Relaxed surfaces of La2NbTaN4O2 (P1)

Miller indices refer to the conventional cell with roughly a = 5.7 Å, b = 5.8 Å, c = 8.2 Å, alpha = 90.2°, beta = 90.1°, gamma = 90.3°. A slab's termination, or an adsorbate's site, needn't be the most stable one. Unless it was free, the lattice is the bulk crystal's, which may come from another functional.

A (100) slab (16 La, 32 N, 8 Nb, 16 O and 8 Ta atoms), relaxed in r2SCAN with the first 32 atoms held:
80
Lattice="9.9462 0 0 3.3746 9.3821 0 0 0 27.1215" pbc="T T F"
N 8.194 2.514 11.75
N 4.908 7.205 11.75
Ta 6.682 1.025 11.867
La 3.44 2.152 11.926
Ta 10.012 3.384 11.865
Ta 3.396 5.716 11.867
La 10.1 6.843 11.926
Ta 6.726 8.075 11.865
La 6.732 4.547 12.06
La 3.446 9.238 12.06
N 1.773 4.579 12.189
N 8.433 9.27 12.189
O 2.33 0.255 12.949
O 5.641 2.576 12.949
O 8.99 4.946 12.949
O 12.301 7.267 12.949
O 7.523 0.372 13.553
O 10.425 2.433 13.568
O 4.237 5.063 13.553
O 7.139 7.124 13.568
N 3.287 2.422 14.432
N 9.948 7.113 14.432
La 1.855 4.399 14.727
N 6.878 4.391 14.693
N 3.593 9.082 14.693
La 8.515 9.09 14.727
Nb 1.78 0.951 14.868
La 8.386 2.184 14.925
Nb 5.075 3.276 14.858
Nb 8.44 5.643 14.868
La 5.1 6.875 14.925
Nb 11.735 7.967 14.858
O 7.4 0.315 8.028
O 7.322 7.224 8.001
N 3.247 2.518 8.427
N 6.748 4.343 8.724
N 3.772 9.213 8.67
N 10.101 6.991 8.784
La 8.563 9.073 8.777
Nb 1.827 1.112 9.146
Nb 8.191 5.796 9.092
Nb 11.626 8.206 9.081
Nb 4.988 3.345 9.154
La 1.699 4.686 9.25
La 5.09 7.159 9.234
La 8.206 2.25 9.255
N 9.435 4.471 10.01
N 2.715 6.69 10.014
N 5.796 1.91 10.074
N 6.297 9.26 10.08
N 1.019 2.168 10.537
N 4.287 4.431 10.554
N 7.595 6.691 10.661
N 11.086 9.152 10.666
N 5.929 1.777 15.765
N 9.519 4.384 15.769
N 2.662 6.566 15.763
N 6.321 9.054 15.766
N 1.064 1.994 16.279
N 4.412 4.365 16.261
N 7.761 6.681 16.375
N 11.074 9.013 16.371
Ta 6.536 1.091 17.454
N 8.291 2.147 17.456
N 5.189 6.965 17.457
Ta 6.751 8.251 17.456
N 1.746 4.582 17.604
La 10.08 6.858 17.598
Ta 9.937 3.471 17.719
Ta 3.35 5.836 17.712
La 0.132 0.104 17.839
La 6.472 4.577 17.836
N 8.675 8.893 17.835
La 3.145 2.566 18.269
O 2.488 0.197 18.508
O 5.605 2.387 18.508
O 8.888 4.853 18.517
O 12.381 7.313 18.51
O 10.709 2.28 18.965
O 4.246 4.723 18.951

A (100) slab (8 La, 16 N, 4 Nb, 8 O and 4 Ta atoms), relaxed in r2SCAN with the first 16 atoms held:
40
Lattice="5.7273 0 0 -0.0212 8.1465 0 0 0 26.5025" pbc="T T F"
N 2.663 0.007 11.75
Ta 2.993 1.995 11.865
La 0.211 4.052 11.926
Ta 2.994 6.061 11.867
La 0.138 8.123 12.06
N 2.994 4.079 12.189
O 1.128 2.055 12.949
O 1.126 6.098 12.949
O 4.009 1.788 13.568
O 4.011 6.375 13.553
N 5.63 4.082 14.432
N 0.371 0.007 14.693
La 3.188 4.043 14.727
Nb 0.242 2.004 14.868
Nb 0.228 6.036 14.858
La 3.022 8.122 14.925
O 4.021 2.023 8.19
O 3.996 6.241 8.188
N 0.193 4.136 8.816
La 2.869 4.084 8.906
N 0.393 0.058 8.995
Nb 5.678 1.97 9.209
Nb 5.657 6.035 9.187
La 2.84 8.146 9.165
N 1.829 2.287 10.214
N 1.849 5.954 10.209
N 4.714 1.975 10.868
N 4.714 6.088 10.863
N 1.893 2.2 15.936
N 1.87 5.901 15.939
N 4.73 2.043 16.464
N 4.701 6.116 16.457
Ta 2.867 2.06 17.58
Ta 2.861 6.037 17.577
La 0.036 8.13 17.611
N 3.174 0.004 17.735
La 0.066 4.06 17.656
N 3.309 4.074 17.964
O 1.197 2.039 18.559
O 1.187 6.114 18.555

A (001) slab (8 La, 16 N, 4 Nb, 8 O and 4 Ta atoms), relaxed in r2SCAN with the first 17 atoms held:
40
Lattice="5.7273 0 0 -0.0869 5.7332 0 0 0 30.1731" pbc="T T F"
N 2.554 0.171 11.926
N 0.176 2.961 11.93
O 3.814 4.088 13.71
Ta 2.885 0.059 13.915
Nb 0.047 2.789 13.927
N 4.426 1.274 13.951
O 0.933 4.708 13.976
N 1.588 1.722 14.207
La 0.103 0.001 15.972
La 2.993 2.933 15.967
N 5.435 3.228 16.005
N 2.799 5.471 15.999
N 1.58 1.727 17.776
Ta 2.886 0.063 17.98
Nb 0.033 2.805 17.96
O 0.931 4.713 18.019
N 4.417 1.286 18.053
N 5.449 3.289 7.879
N 2.64 5.415 7.876
La 3.064 3.046 7.982
La 0.122 5.628 7.968
N 1.669 1.787 9.642
Ta 2.91 0.086 9.832
N 4.508 1.217 9.826
Nb 0.066 2.786 9.825
O 0.88 4.748 9.924
O 3.753 4.05 10.097
La 2.825 2.739 11.964
La -0.043 5.611 11.98
O 3.789 4.083 18.228
N 2.555 0.037 20.035
N 0.149 3.001 20.031
La 2.843 2.871 20.198
La 5.636 5.642 20.216
N 4.208 1.478 21.846
O 4.126 4.341 21.826
Ta 2.815 0.073 21.899
Nb 0.015 2.77 21.923
N 1.366 1.478 22.114
O 1.268 4.401 22.188

A (110) slab (12 La, 24 N, 6 Nb, 12 O and 6 Ta atoms), relaxed in r2SCAN with the first 24 atoms held:
60
Lattice="8.0426 0 0 -0.0067 8.1466 0 0 0 27.8711" pbc="T T F"
La 0.17 4.043 11.857
La 4.096 4.048 11.853
La 3.953 8.119 11.903
La 7.96 8.122 11.886
O 4.008 2.048 13.22
O 4.01 6.092 13.227
N 2.093 4.077 13.391
N 5.93 8.145 13.47
Ta 6.089 1.986 13.79
Ta 6.092 6.052 13.8
N 2.232 0.001 13.9
Nb 2.018 1.998 13.935
Nb 2.02 6.03 13.925
N 8.036 2.021 14.036
N 5.86 4.069 14.022
N -0.005 6.124 14.034
O 5.587 1.776 15.708
O 5.604 6.362 15.708
N 2.338 2.272 15.783
N 2.336 5.842 15.783
La 0.07 4.037 15.936
La 4.187 4.032 15.94
La 3.934 8.11 15.968
La 7.97 8.107 15.985
La 0.454 8.126 7.923
O 1.189 2.09 8.195
O 1.201 6.023 8.186
N 6.403 4.057 9.512
N 6.656 8.12 9.527
Ta 2.172 2.067 9.798
Nb 6.002 2.106 9.838
Ta 2.17 6.033 9.799
Nb 5.999 6.009 9.844
N 1.886 8.13 9.786
N 4.119 1.977 9.98
N 4.114 6.139 9.987
N 2.051 4.055 10.21
O 1.482 1.858 11.654
N 6.388 2.161 11.664
N 6.382 5.96 11.673
O 1.481 6.256 11.652
O 8.037 2.088 17.336
O 8.035 6.001 17.335
N 6.091 4.047 17.593
N 1.812 8.121 17.663
Ta 2.1 1.997 17.922
Ta 2.099 6.077 17.921
N 6.421 8.12 17.959
Nb 6.044 1.962 18.054
N 4.025 2.098 18.091
N 1.911 4.048 18.091
N 4.025 5.992 18.09
Nb 6.042 6.124 18.055
La 4.327 4.043 19.609
La 0.068 4.046 19.682
O 1.406 1.909 19.791
O 1.401 6.187 19.791
La 0.07 8.116 19.757
N 6.337 2.337 19.855
N 6.336 5.755 19.857

A (010) slab (16 La, 32 N, 8 Nb, 16 O and 8 Ta atoms), relaxed in r2SCAN with the first 32 atoms held:
80
Lattice="9.9553 0 0 -3.3639 9.3842 0 0 0 27.0952" pbc="T T F"
N 0.024 0.024 11.653
N 3.32 4.716 11.653
Ta 8.286 1.071 11.987
N 6.396 2.005 11.989
La 1.515 2.097 11.986
Ta 4.962 3.41 11.999
Ta 1.627 5.763 11.987
N -0.263 6.697 11.989
La 4.811 6.789 11.986
Ta -1.698 8.103 11.999
La 8.258 4.6 12.144
La 1.599 9.292 12.144
O 3.727 2.198 12.991
O 0.808 4.237 12.976
O 7.023 6.891 12.991
O 4.104 8.929 12.976
N 8.945 2.064 13.547
N 5.594 4.432 13.549
N 2.285 6.756 13.547
N -1.065 9.124 13.549
N 5.085 0.137 14.59
N -1.575 4.829 14.59
Nb 3.24 0.91 14.914
La 6.55 2.164 14.937
Nb -0.129 3.271 14.917
La 3.146 4.4 14.872
Nb 6.535 5.602 14.914
La -0.109 6.856 14.937
Nb 3.166 7.963 14.917
La 6.441 9.092 14.872
N 1.603 2.262 15.044
N 4.899 6.954 15.044
N 5.585 4.275 8.032
N 2.168 6.693 8.026
N 4.909 0.249 8.635
N 1.449 2.028 8.64
N -1.397 4.681 8.618
La 3.373 4.766 8.943
Nb 6.481 5.518 9.06
Nb 3.034 7.948 9.062
Nb 3.265 1.099 9.192
Nb -0.044 3.423 9.184
N 4.872 6.898 9.239
La 6.445 2.289 9.274
La 0.01 6.82 9.27
La 6.48 9.174 9.318
O -2.287 7.258 9.848
O 7.634 0.271 9.855
O 4.126 2.541 10.112
O 1.01 4.731 10.101
N 9.037 2.509 10.554
N -0.681 9.355 10.558
N 6.159 4.59 10.695
N 2.251 7.331 10.689
O 7.584 0.165 15.685
O -2.367 7.174 15.696
O 4.261 2.566 15.778
O 1.027 4.856 15.765
N 8.889 2.499 16.314
N -0.601 9.186 16.313
N 6.077 4.634 16.464
N 2.359 7.262 16.47
N 6.497 9.19 17.415
Ta 4.75 3.212 17.505
N 3.448 4.848 17.532
Ta 1.471 5.523 17.497
N 6.315 2.061 17.578
N -0.141 6.609 17.571
La 4.876 6.877 17.651
Ta 8.121 0.941 17.791
Ta -1.802 7.931 17.793
La 8.28 4.293 18.112
La 1.301 9.215 18.115
O 7.085 6.465 18.54
O 3.74 8.821 18.538
La 1.248 1.716 18.555
O 3.703 2.1 18.584
O 0.777 4.16 18.574
N 8.84 2.084 19.054
N -0.968 8.996 19.054
